Relaxed structures: Ru2PtAl3

In Ru2PtAl3, every Pt atom was replaced by Ni, Cu or Rh. Each began in the structure of Ru2PtAl3, and the atoms and the lattice relaxed within its symmetry.

Ru2NiAl3 (Cmmm), relaxed in r2SCAN:
{"group": "Cmmm", "cell": {"a": 4.106, "b": 12.358, "c": 3.023}, "sites": [["Al", "2c", 0, 0.5, 0.5], ["Al", "4j", 0, 0.1683, 0.5], ["Ni", "2a", 0, 0, 0], ["Ru", "4i", 0, 0.3393, 0]]}

Ru2RhAl3 (Cmmm), relaxed in r2SCAN:
{"group": "Cmmm", "cell": {"a": 4.216, "b": 12.643, "c": 2.977}, "sites": [["Al", "2c", 0, 0.5, 0.5], ["Al", "4j", 0, 0.1687, 0.5], ["Rh", "2a", 0, 0, 0], ["Ru", "4i", 0, 0.3349, 0]]}

Ru2RhAl3 (Cmmm), relaxed in PBEsol:
{"group": "Cmmm", "cell": {"a": 4.209, "b": 12.625, "c": 2.968}, "sites": [["Al", "2c", 0, 0.5, 0.5], ["Al", "4j", 0, 0.1684, 0.5], ["Rh", "2a", 0, 0, 0], ["Ru", "4i", 0, 0.3346, 0]]}

Ru2NiAl3 (Cmmm), held on the lattice of Ru2PtAl3, relaxed in r2SCAN:
{"group": "Cmmm", "cell": {"a": 4.188, "b": 12.603, "c": 3.063}, "sites": [["Al", "2c", 0, 0.5, 0.5], ["Al", "4j", 0, 0.1693, 0.5], ["Ni", "2a", 0, 0, 0], ["Ru", "4i", 0, 0.3397, 0]]}

Ru2NiAl3 (Cmmm), held on the lattice of Ru2PtAl3, relaxed in PBEsol:
{"group": "Cmmm", "cell": {"a": 4.179, "b": 12.575, "c": 3.058}, "sites": [["Al", "2c", 0, 0.5, 0.5], ["Al", "4j", 0, 0.169, 0.5], ["Ni", "2a", 0, 0, 0], ["Ru", "4i", 0, 0.3395, 0]]}
